Relaxed structures from a DFT study of these cases:
- an O vacancy with added NH near the interface of amorphous Al2O3 on amorphous InGaZn4O7
- an O vacancy near the interface of amorphous Al2O3 on amorphous InGaZn4O7

They can include metastable forms and reference structures, such as a clean host or a free molecule. Learned potentials proposed many of the starting structures, and made any amorphous part.

A periodic cell (Al52Ga11HIn11NO154Zn44, charge +1, net moment 1 μB), relaxed in HSE06:
274
Lattice="11 0 0 0 11 0 0 0 25.5228" pbc="T T T"
Al 3.627 1.345 0.026
Zn 3.576 4.387 0.038
Zn 0.561 1.343 0.17
O 5.526 3.891 0.164
O 8.562 7.754 0.164
Al 10.689 4.585 0.331
Zn 2.24 6.974 0.367
Zn 10.516 7.903 0.417
Zn 5.095 8.636 0.369
Ga 6.649 0.492 0.499
O 7.003 9.722 0.569
In 7.576 5.822 0.659
O 3.207 8.843 0.768
Zn 8.625 2.293 1.403
O 3.002 5.607 1.419
O 6.02 7.197 1.414
O 3.966 1.859 1.684
O 10.439 1.55 1.813
O 7.776 3.976 2.05
O 6.88 1.355 2.103
O 10.869 4.473 2.115
O 0.882 7.593 2.082
In 7.75 8.445 2.104
In 5.73 3.187 2.253
Zn 4.471 6.514 2.365
O 8.672 6.584 2.548
Zn 1.37 5.689 2.56
Zn 2.375 8.894 2.6
Zn 10.705 10.89 2.77
O 9.541 9.346 2.945
Ga 3.068 0.956 3.036
O 1.683 10.682 3.03
Zn 0.34 2.783 3.146
O 4.88 4.864 3.293
Zn 10.491 7.674 3.507
In 8.945 4.811 3.621
O 3.807 7.908 3.603
O 6.97 9.574 3.634
O 4.408 0.003 3.835
Zn 6.32 0.632 3.848
O 2.183 2.435 3.79
O 5.544 2.529 4.354
O 1.965 5.45 4.434
Zn 5.292 8.938 4.422
In 3.452 3.847 4.611
Ga 8.652 9.989 4.595
O 10.212 3.385 4.679
O 10.282 0.146 4.772
Zn 5.769 5.7 4.814
O 0.939 8.381 4.834
O 9.963 6.305 5.011
Zn 2.618 7.298 5.047
Zn 1.057 10.335 5.105
O 7.588 4.992 5.267
O 7.681 0.409 5.355
O 6.36 7.351 5.536
Zn 4.264 0.459 5.72
In 0.389 4.821 5.716
O 8.925 8.62 5.807
Zn 9.417 1.526 5.924
Ga 8.134 6.837 5.888
O 4.645 4.627 6.068
O 2.406 0.206 6.194
In 6.448 3.207 6.171
O 5.09 9.726 6.192
In 10.771 7.946 6.552
O 1.793 3.571 6.667
O 3.252 7.712 6.818
Zn 6.637 10.782 6.901
O 5.379 1.443 7.017
Zn 1.503 1.646 7.003
O 8.187 2.445 7.146
Zn 5.313 8.092 7.186
O 0.55 6.153 7.397
Zn 2.772 9.573 7.435
O 0.761 9.416 7.536
O 10.695 1.448 7.596
O 8.694 6.837 7.719
Zn 4.675 5.102 7.947
O 6.24 4.022 8.191
Zn 2.321 6.774 8.194
Zn 9.691 2.835 8.542
Ga 1.96 3.82 8.513
O 5.587 6.742 8.518
O 6.785 9.65 8.454
Zn 4.232 1.186 8.562
Zn 0.035 10.807 8.628
Zn 6.988 2.345 8.789
Zn 7.296 5.601 8.811
O 2.543 2.104 8.883
Zn 10.216 5.703 8.897
O 3.829 10.307 8.919
O 3.106 5.113 9.099
In 8.328 8.462 9.089
O 0.386 4.005 9.411
O 8.778 4.441 9.359
O 9.495 10.08 9.678
O 2.351 7.748 9.806
O 5.68 1.394 9.931
O 8.562 2.015 10.094
Zn 5.694 10.229 10.06
O 10.397 7.123 10.213
O 1.144 10.947 10.267
O 7.521 7.075 10.405
Zn 5.524 7.268 10.37
In 2.833 9.614 10.668
Ga 8.53 0.315 10.764
In 2.134 1.678 10.952
Ga 1.046 7.273 10.953
Ga 8.419 3.664 11.105
Zn 3.503 5.087 11.171
O 4.739 8.835 11.205
Ga 5.386 2.453 11.388
O 3.684 3.165 11.445
O 6.607 3.858 11.395
Zn 0.366 4.365 11.357
Zn 10.764 9.895 11.355
O 7.137 10.384 11.383
Zn 8.96 6.933 11.715
O 3.441 0.308 11.842
O 9.585 4.93 11.863
O 4.941 6.144 11.944
O 1.674 5.786 11.961
O 1.194 8.752 12.034
O 0.696 2.619 12.149
O 9.732 0.313 12.154
O 9.399 8.604 12.661
Zn 6.465 5.285 12.777
O 8.515 2.647 12.939
Zn 4.775 7.907 12.925
Ga 10.177 1.839 13.028
Zn 7.769 9.604 13.028
O 5.585 1.656 13.161
Al 4.064 0.567 13.436
O 7.991 6.22 13.642
Zn 0.006 8.582 13.699
Zn 9.625 5.232 13.82
Al 1.974 6.132 13.767
O 3.107 7.5 13.964
Ga 7.129 2.377 14.121
Zn 4.307 3.284 14.077
O 6.333 8.361 14.094
Zn 1.48 2.676 14.194
N 2.852 4.562 14.249
O 3.127 1.713 14.294
O 0.342 6.719 14.316
O 10.758 3.897 14.444
O 6.23 4.045 14.355
O 4.208 10.025 14.356
O 0.092 1.278 14.458
O 7.214 10.68 14.606
O 1.242 9.667 14.793
Al 7.53 7.324 14.978
Al 2.849 8.954 14.961
H 4.185 6.362 15.229
Al 5.786 9.809 15.252
Al 0.344 0 15.56
O 7.815 1.897 15.796
O 8.945 7.85 15.886
Al 8.12 0.182 16.007
O 4.317 5.736 15.957
O 9.704 10.416 15.969
Al 5.991 4.717 16.058
Al 0.319 6.713 16.128
O 4.643 3.321 16.221
Al 10.816 3.844 16.169
Al 2.898 4.395 16.214
O 6.669 6.396 16.176
O 1.513 3.22 16.306
O 1.897 6.003 16.285
O 5.346 0.211 16.56
O 10.164 5.481 16.648
O 3.145 8.441 16.604
O 6.309 8.918 16.692
O 0.929 0.519 17.05
O 7.485 4.201 16.965
Al 9.702 8.958 16.98
O 0.33 8.236 17.064
Al 4.87 1.82 17.153
O 9.876 2.938 17.268
Al 8.002 2.564 17.531
Al 3.371 6.475 17.491
Al 1.624 1.964 17.579
Al 8.64 5.371 17.61
O 7.731 10.99 17.743
Al 6.375 7.454 17.768
Al 1.907 8.71 17.859
O 3.307 1.544 17.959
O 3.156 4.691 17.982
Al 6.068 10.25 17.984
O 6.21 2.388 18.218
O 4.974 6.54 18.395
O 7.753 6.592 18.531
O 2.383 7.258 18.686
O 9.492 9.443 18.678
O 2.224 10.075 18.874
O 1.11 2.936 18.951
O 8.817 1.897 19.071
Al 10.216 3.079 19.137
O 5.936 8.811 19.064
Al 8.944 0.139 19.246
O 9.181 4.588 19.155
O 5.114 0.163 19.335
Al 3.352 0.367 19.293
Al 2.541 4.182 19.548
Al 5.762 3.107 19.747
O 3.966 3.084 20.133
O 6.448 4.713 20.055
O 1.138 5.299 20.074
Al 5.176 5.942 20.058
Al 9.998 8.534 20.083
Al 8.152 5.649 20.171
O 0.72 8.435 20.182
O 10.682 0.264 20.274
Al 1.996 6.982 20.374
O 9.285 7.037 20.456
Al 1.185 10.165 20.455
O 3.57 5.565 20.636
Al 5.032 8.646 20.578
O 7.771 10.807 20.565
O 2.457 0.439 20.819
Al 6.128 0.348 20.888
O 10.537 3.028 20.961
O 3.309 8.335 20.998
O 5.941 2.076 21.165
O 5.85 7.156 21.174
Al 0.566 4.371 21.432
Al 10.756 1.427 21.689
O 9.531 9.202 21.666
O 5.298 9.989 21.658
Al 4.294 2.62 21.87
O 2.184 3.774 22.034
O 8.378 5.562 22.026
O 1.837 6.635 22.152
Al 9.028 7.309 22.194
Al 8.415 10.492 22.24
O 0.946 10.1 22.38
O 9.242 1.131 22.535
Al 3.287 5.329 22.513
Al 2.357 0.33 22.608
O 3.979 1.143 22.786
O 4.72 4.079 22.825
Al 2.99 8.064 22.764
O 1.077 1.63 22.946
O 6.842 0.325 22.981
O 10.782 4.826 22.964
O 7.629 7.946 22.998
Al 5.98 7.214 23.078
O 4.22 6.817 23.159
Al 8.955 4.594 23.344
O 10.44 7.498 23.271
O 7.56 3.387 23.396
Al 10.617 9.315 23.38
Al 5.072 10.557 23.388
Al 7.899 1.667 23.544
O 3.262 9.843 23.487
Al 0.819 6.356 23.659
Al 1.653 3.275 23.771
O 8.964 9.949 23.905
Al 6.05 4.222 24.005
O 2.282 5.088 24.086
O 5.754 8.863 24.084
O 6.549 5.881 24.206
O 1.941 7.867 24.221
Al 7.699 8.886 24.551
O 3.024 2.736 24.755
Al 2.122 9.57 25.002
O 5.055 0.403 25.081
O 0.399 3.171 25.093
O 9.077 4.742 25.123
O 0.301 9.536 25.087
O 8.01 1.474 25.264
O 0.346 6.152 25.42
O 2.18 0.322 25.482

A periodic cell (Al52Ga11HIn11NO154Zn44, charge +1, net moment 1 μB), relaxed in HSE06:
274
Lattice="11 0 0 0 11 0 0 0 25.5228" pbc="T T T"
Al 3.638 1.354 0.024
Zn 3.58 4.39 0.043
Zn 0.571 1.347 0.179
O 5.527 3.883 0.168
O 8.578 7.766 0.176
Al 10.708 4.588 0.332
Zn 2.255 6.98 0.367
Zn 10.532 7.905 0.423
Zn 5.106 8.641 0.37
Ga 6.659 0.501 0.504
O 7.019 9.733 0.574
In 7.592 5.83 0.667
O 3.218 8.849 0.774
Zn 8.628 2.305 1.411
O 3.008 5.612 1.423
O 6.024 7.205 1.42
O 3.964 1.866 1.685
O 10.441 1.556 1.816
O 6.881 1.36 2.111
O 7.776 3.983 2.055
O 10.881 4.476 2.114
O 0.881 7.6 2.092
In 7.75 8.451 2.112
In 5.731 3.193 2.262
Zn 4.476 6.52 2.373
Zn 1.374 5.696 2.565
O 8.671 6.587 2.554
Zn 2.378 8.896 2.605
Zn 10.685 10.895 2.772
Ga 3.061 0.963 3.029
O 9.534 9.345 2.963
O 1.672 10.685 3.026
Zn 0.334 2.794 3.153
O 4.878 4.87 3.303
Zn 10.492 7.675 3.519
In 8.933 4.819 3.636
O 3.797 7.904 3.619
O 6.958 9.566 3.649
O 4.394 0.008 3.835
O 2.178 2.436 3.793
Zn 6.308 0.63 3.853
O 5.54 2.53 4.359
O 1.954 5.455 4.444
Zn 5.286 8.926 4.446
In 3.439 3.854 4.613
Ga 8.64 9.984 4.613
O 10.201 3.397 4.679
O 10.265 0.147 4.779
Zn 5.754 5.71 4.835
O 0.932 8.384 4.854
O 9.953 6.315 5.025
Zn 2.614 7.298 5.074
Zn 1.053 10.34 5.071
O 7.574 5.002 5.278
O 7.659 0.397 5.372
O 6.341 7.358 5.574
Zn 4.232 0.465 5.716
In 0.374 4.828 5.73
O 8.912 8.622 5.836
Zn 9.389 1.517 5.94
Ga 8.118 6.838 5.91
O 4.629 4.627 6.075
O 2.375 0.193 6.198
In 6.427 3.207 6.182
O 5.032 9.722 6.202
In 10.762 7.945 6.571
O 1.767 3.566 6.673
O 3.233 7.687 6.856
Zn 6.591 10.78 6.904
O 5.346 1.439 7.021
Zn 1.481 1.641 7.005
O 8.161 2.443 7.156
Zn 5.299 8.105 7.238
O 0.523 6.147 7.423
Zn 2.772 9.567 7.427
O 10.669 1.44 7.596
O 0.775 9.355 7.611
O 8.666 6.829 7.74
Zn 4.652 5.116 7.952
O 6.215 4.024 8.196
Zn 2.273 6.792 8.247
O 6.7 9.619 8.444
Ga 1.934 3.807 8.521
Zn 4.213 1.169 8.576
Zn 9.672 2.83 8.553
O 5.564 6.738 8.566
Zn 0.018 10.795 8.61
Zn 6.956 2.352 8.806
Zn 7.275 5.591 8.831
O 2.518 2.084 8.866
O 3.804 10.283 8.943
Zn 10.215 5.698 8.95
O 3.083 5.093 9.098
In 8.247 8.447 9.081
O 0.373 3.984 9.442
O 8.761 4.434 9.371
O 9.433 10.066 9.619
O 5.646 1.409 9.948
O 2.389 7.63 9.928
O 8.534 2.006 10.096
Zn 5.623 10.206 10.082
O 1.117 10.924 10.247
O 10.431 7.088 10.283
O 7.501 7.059 10.429
Zn 5.497 7.242 10.434
Ga 8.477 0.293 10.728
In 2.793 9.565 10.684
In 2.113 1.647 10.932
Ga 8.4 3.654 11.115
Zn 3.437 5.104 11.139
Ga 1.062 7.205 11.088
O 4.71 8.804 11.259
Zn 10.695 9.82 11.259
Ga 5.338 2.47 11.407
O 3.63 3.168 11.435
O 6.59 3.846 11.425
Zn 0.36 4.343 11.407
O 7.087 10.374 11.362
Zn 8.955 6.927 11.728
O 3.439 0.283 11.809
O 9.564 4.904 11.876
O 4.902 6.091 12.016
O 1.149 8.786 12.017
O 9.693 0.25 12.102
O 0.657 2.558 12.131
O 1.648 5.718 12.1
O 9.35 8.621 12.64
Zn 6.476 5.263 12.819
O 8.522 2.631 12.95
Ga 10.145 1.751 12.966
Zn 4.7 7.861 12.999
Zn 7.714 9.593 13.011
O 5.559 1.65 13.188
Al 4.039 0.522 13.41
H 3.918 5.213 13.588
O 7.996 6.207 13.664
Zn 10.977 8.694 13.672
Zn 9.674 5.265 13.813
O 2.951 7.583 13.89
Al 1.888 6.144 14.027
Ga 7.151 2.381 14.144
N 3.184 4.708 14.101
O 6.329 8.353 14.105
O 3.052 1.659 14.235
Zn 1.424 2.637 14.152
Zn 4.363 3.079 14.266
O 0.193 6.834 14.253
O 6.24 4.026 14.404
O 10.977 4.068 14.437
O 4.204 10.021 14.377
O 10.984 1.32 14.48
O 7.211 10.68 14.614
O 1.23 9.731 14.807
Al 7.553 7.333 14.983
Al 2.819 8.964 14.955
Al 5.788 9.792 15.261
Al 0.327 0.05 15.576
O 7.841 1.893 15.814
O 1.746 5.884 15.938
O 8.993 7.862 15.882
Al 8.115 0.176 16.02
O 4.335 5.683 16.008
Al 0.186 6.786 16.047
O 9.707 10.432 15.993
Al 5.958 4.789 16.075
O 1.66 3.237 16.248
Al 10.973 3.975 16.173
O 6.745 6.418 16.223
O 4.626 3.24 16.261
Al 3.041 4.418 16.279
O 5.365 0.192 16.579
O 3.137 8.382 16.586
O 10.14 5.529 16.657
O 6.324 8.912 16.706
O 7.463 4.212 16.978
Al 9.716 8.979 16.996
O 0.936 0.575 17.05
O 0.342 8.243 17.059
Al 4.917 1.778 17.223
O 9.967 3.029 17.211
Al 3.538 6.549 17.445
Al 8.063 2.606 17.502
Al 1.683 1.998 17.551
Al 8.627 5.379 17.603
Al 6.444 7.468 17.795
O 7.75 10.954 17.755
Al 1.91 8.676 17.861
O 3.334 1.532 17.987
O 3.1 4.791 17.997
Al 6.097 10.237 17.997
O 6.263 2.377 18.247
O 5.048 6.564 18.436
O 7.806 6.611 18.57
O 2.423 7.22 18.64
O 9.518 9.433 18.695
O 1.157 2.975 18.916
O 2.236 10.058 18.85
O 8.91 1.884 18.981
Al 10.274 3.101 19.086
O 9.185 4.571 19.143
O 5.995 8.818 19.093
Al 8.975 0.136 19.234
O 5.13 0.158 19.334
Al 3.364 0.336 19.288
Al 2.555 4.213 19.553
Al 5.799 3.121 19.756
O 3.998 3.125 20.121
O 6.482 4.721 20.074
O 1.15 5.313 20.081
Al 5.211 5.947 20.092
Al 10.028 8.514 20.09
Al 8.195 5.641 20.181
O 0.755 8.426 20.154
O 10.704 0.257 20.279
Al 2.039 6.976 20.351
Al 1.2 10.158 20.447
O 9.35 7.008 20.482
O 3.59 5.589 20.644
Al 5.069 8.649 20.59
O 7.8 10.845 20.563
O 2.475 0.422 20.811
Al 6.148 0.359 20.886
O 10.571 3.03 20.924
O 3.338 8.34 20.983
O 5.951 2.083 21.17
O 5.878 7.164 21.201
Al 0.579 4.377 21.428
Al 10.772 1.439 21.673
O 9.542 9.197 21.661
O 5.324 9.999 21.661
Al 4.301 2.637 21.862
O 2.204 3.78 22.026
O 8.387 5.562 22.04
O 1.856 6.651 22.145
Al 9.047 7.306 22.207
Al 8.443 10.507 22.235
O 0.971 10.083 22.376
O 9.264 1.149 22.535
Al 3.303 5.343 22.518
Al 2.374 0.329 22.6
O 3.99 1.154 22.775
O 4.735 4.091 22.825
Al 3.002 8.074 22.756
O 1.094 1.631 22.929
O 6.865 0.331 22.985
O 10.797 4.82 22.963
O 7.652 7.94 23.02
Al 5.997 7.22 23.097
O 4.234 6.83 23.166
O 10.459 7.501 23.28
O 7.572 3.39 23.407
Al 8.968 4.595 23.354
Al 10.638 9.316 23.383
Al 5.091 10.567 23.389
O 3.282 9.851 23.486
Al 7.919 1.671 23.552
Al 0.841 6.363 23.657
Al 1.664 3.276 23.763
O 8.986 9.958 23.901
Al 6.059 4.223 24.014
O 2.293 5.093 24.082
O 5.773 8.874 24.089
O 6.555 5.883 24.226
O 1.96 7.875 24.221
Al 7.721 8.899 24.558
O 3.034 2.742 24.748
Al 2.138 9.576 25.002
O 5.068 0.416 25.079
O 0.411 3.171 25.088
O 9.094 4.748 25.13
O 0.318 9.54 25.091
O 8.025 1.477 25.272
O 0.365 6.155 25.42
O 2.191 0.329 25.483

A periodic cell (Al52Ga11HIn11NO154Zn44), relaxed in HSE06:
274
Lattice="11 0 0 0 11 0 0 0 25.5228" pbc="T T T"
Al 3.626 1.344 0.035
Zn 3.578 4.389 0.038
Zn 0.564 1.339 0.186
O 5.523 3.877 0.161
O 8.571 7.763 0.166
Al 10.7 4.585 0.329
Zn 2.249 6.977 0.359
Zn 10.526 7.906 0.421
Zn 5.097 8.637 0.364
Ga 6.651 0.5 0.498
O 7.012 9.732 0.564
In 7.585 5.829 0.66
O 3.208 8.842 0.767
Zn 8.624 2.297 1.413
O 3.004 5.614 1.418
O 6.018 7.206 1.413
O 3.965 1.858 1.692
O 10.439 1.558 1.822
O 6.875 1.363 2.102
O 7.776 3.982 2.054
O 10.877 4.482 2.11
O 0.875 7.608 2.087
In 7.752 8.456 2.103
In 5.725 3.197 2.26
Zn 4.468 6.53 2.372
O 8.656 6.588 2.54
Zn 1.368 5.707 2.561
Zn 2.373 8.91 2.605
Zn 10.723 10.901 2.794
O 9.541 9.364 2.939
O 1.685 10.69 3.038
Ga 3.062 0.966 3.051
Zn 0.335 2.799 3.152
O 4.874 4.878 3.297
Zn 10.495 7.703 3.53
In 8.935 4.83 3.633
O 3.802 7.923 3.612
O 6.961 9.59 3.624
O 2.18 2.456 3.787
O 4.404 0.022 3.851
Zn 6.31 0.652 3.857
O 5.554 2.55 4.358
O 1.961 5.478 4.435
Zn 5.296 8.947 4.44
In 3.434 3.87 4.625
Ga 8.639 10.015 4.583
O 10.206 3.406 4.678
O 10.272 0.166 4.778
Zn 5.758 5.72 4.821
O 0.92 8.388 4.857
O 9.959 6.314 5.007
Zn 2.609 7.33 5.067
Zn 1.013 10.332 5.195
O 7.58 5.025 5.278
O 7.675 0.428 5.356
O 6.337 7.371 5.553
Zn 4.262 0.471 5.74
In 0.382 4.847 5.72
O 8.915 8.63 5.764
Zn 9.409 1.548 5.937
Ga 8.112 6.869 5.902
O 4.637 4.649 6.07
O 2.404 0.232 6.207
In 6.442 3.226 6.185
O 5.114 9.755 6.197
In 10.73 7.95 6.582
O 1.796 3.597 6.65
O 3.24 7.762 6.835
Zn 6.646 10.819 6.927
O 5.372 1.468 7.03
Zn 1.506 1.671 7.026
O 8.173 2.463 7.152
Zn 5.319 8.152 7.234
O 0.547 6.176 7.403
O 0.715 9.487 7.481
Zn 2.743 9.607 7.469
O 10.688 1.489 7.593
O 8.72 6.917 7.721
Zn 4.681 5.148 7.944
O 6.239 4.064 8.188
Zn 2.303 6.822 8.209
Ga 1.949 3.854 8.503
O 5.583 6.781 8.541
O 6.784 9.667 8.47
Zn 4.227 1.209 8.584
Zn 9.681 2.874 8.552
Zn 0.015 10.85 8.645
Zn 6.97 2.391 8.819
Zn 7.291 5.653 8.839
O 2.539 2.141 8.87
Zn 10.22 5.737 8.94
O 3.831 10.325 8.927
O 3.095 5.156 9.063
In 8.358 8.527 9.151
O 0.376 4.037 9.396
O 8.763 4.486 9.352
O 9.495 10.163 9.721
O 2.333 7.784 9.825
O 5.654 1.437 9.957
O 8.541 2.063 10.085
Zn 5.708 10.271 10.097
O 10.402 7.175 10.227
O 1.167 10.988 10.242
O 7.529 7.117 10.413
Zn 5.539 7.322 10.404
In 2.842 9.642 10.696
Ga 8.551 0.403 10.853
In 2.117 1.72 10.957
Ga 1.047 7.309 11.016
Ga 8.397 3.697 11.117
Zn 3.466 5.194 11.097
O 4.751 8.877 11.25
Ga 5.349 2.511 11.415
O 3.649 3.239 11.419
O 6.578 3.909 11.382
Zn 0.392 4.418 11.371
Zn 10.784 10.023 11.409
O 7.155 10.428 11.403
Zn 8.96 6.962 11.741
O 3.442 0.353 11.847
O 9.584 4.953 11.843
O 4.929 6.166 11.928
O 1.681 5.814 11.967
O 1.179 8.836 12.028
O 0.692 2.669 12.126
O 9.776 0.445 12.204
O 9.393 8.654 12.658
Zn 6.415 5.294 12.815
O 8.444 2.635 12.877
Zn 4.723 7.866 12.984
Zn 7.745 9.594 13.037
Ga 10.19 2.01 13.142
H 3.003 4.163 13.12
O 5.589 1.67 13.16
Al 4.105 0.512 13.441
O 7.974 6.232 13.618
Zn 0.018 8.592 13.685
Zn 9.638 5.273 13.799
O 2.988 7.547 13.867
Al 1.979 6.088 13.996
Ga 7.134 2.427 14.128
N 2.718 4.362 14.079
O 6.344 8.325 14.117
Zn 1.599 2.652 14.185
O 0.2 6.676 14.213
Zn 4.369 3.127 14.309
O 4.241 9.957 14.343
O 0.225 1.246 14.409
O 3.201 1.56 14.424
O 10.454 3.704 14.416
O 6.212 4.062 14.396
O 7.21 10.644 14.627
O 1.242 9.623 14.852
Al 7.568 7.311 14.982
Al 2.857 8.912 14.954
Al 5.799 9.751 15.269
Al 0.383 0.008 15.562
O 7.812 1.886 15.785
O 9.045 7.824 15.848
O 1.805 5.967 15.932
Al 8.136 0.176 15.994
O 4.348 5.682 16.024
Al 0.185 6.703 16.036
O 9.727 10.422 15.962
Al 10.764 3.775 16.115
Al 2.954 4.458 16.145
Al 5.914 4.779 16.101
O 6.817 6.375 16.248
O 4.636 3.246 16.271
O 1.501 3.266 16.276
O 5.34 0.146 16.581
O 10.113 5.419 16.597
O 3.185 8.386 16.594
O 6.377 8.889 16.714
O 7.41 4.156 17.02
Al 9.745 8.959 16.967
O 0.908 0.552 17.067
O 0.341 8.17 17.065
Al 4.865 1.753 17.175
O 9.863 2.883 17.265
Al 3.544 6.49 17.432
Al 1.633 2.002 17.541
Al 7.982 2.531 17.542
Al 8.578 5.353 17.568
O 7.753 10.996 17.738
Al 6.445 7.447 17.807
Al 1.925 8.634 17.833
O 3.054 4.744 17.932
O 3.292 1.52 17.966
Al 6.101 10.227 17.989
O 6.204 2.311 18.248
O 5.049 6.543 18.451
O 7.804 6.59 18.579
O 2.437 7.19 18.636
O 9.502 9.422 18.67
O 2.213 10.021 18.837
O 1.112 2.939 18.938
O 8.814 1.888 19.097
Al 10.217 3.067 19.113
O 9.193 4.571 19.122
O 6.001 8.806 19.09
Al 8.955 0.129 19.243
O 5.093 0.116 19.328
Al 3.332 0.313 19.256
Al 2.52 4.184 19.487
Al 5.763 3.098 19.741
O 3.963 3.12 20.104
O 6.472 4.69 20.074
O 1.153 5.288 20.082
Al 5.209 5.926 20.098
Al 10.016 8.498 20.068
Al 8.199 5.621 20.166
O 0.741 8.399 20.155
O 10.684 0.241 20.268
Al 2.044 6.952 20.342
Al 1.186 10.133 20.427
O 9.345 6.993 20.477
O 3.585 5.58 20.645
Al 5.059 8.637 20.579
O 7.764 10.803 20.558
O 2.455 0.403 20.791
Al 6.113 0.342 20.861
O 10.549 3.018 20.949
O 3.33 8.329 20.981
O 5.907 2.061 21.159
O 5.87 7.153 21.202
Al 0.587 4.349 21.427
O 9.528 9.184 21.646
Al 10.757 1.416 21.671
O 5.309 9.985 21.662
Al 4.255 2.634 21.849
O 2.208 3.75 22.044
O 8.384 5.547 22.033
O 1.851 6.635 22.142
Al 9.038 7.295 22.196
Al 8.417 10.485 22.226
O 0.955 10.071 22.362
O 9.245 1.125 22.524
Al 3.297 5.332 22.512
Al 2.358 0.315 22.581
Al 2.993 8.063 22.749
O 3.963 1.147 22.77
O 4.726 4.079 22.82
O 1.078 1.612 22.932
O 6.85 0.318 22.995
O 10.801 4.809 22.96
O 7.643 7.931 23.013
Al 5.987 7.212 23.091
O 4.224 6.821 23.168
Al 8.97 4.58 23.344
O 10.449 7.49 23.272
O 7.569 3.377 23.401
Al 10.626 9.304 23.368
Al 5.077 10.565 23.383
Al 7.909 1.656 23.546
O 3.267 9.844 23.481
Al 0.832 6.353 23.65
Al 1.656 3.262 23.77
O 8.976 9.945 23.89
Al 6.054 4.212 24.003
O 2.287 5.086 24.084
O 5.763 8.865 24.084
O 6.547 5.873 24.218
O 1.948 7.868 24.213
Al 7.709 8.892 24.549
O 3.021 2.733 24.763
Al 2.127 9.57 24.995
O 5.055 0.41 25.077
O 0.399 3.163 25.09
O 9.088 4.744 25.121
O 0.308 9.535 25.076
O 8.024 1.471 25.268
O 0.356 6.152 25.416
O 2.181 0.318 25.494
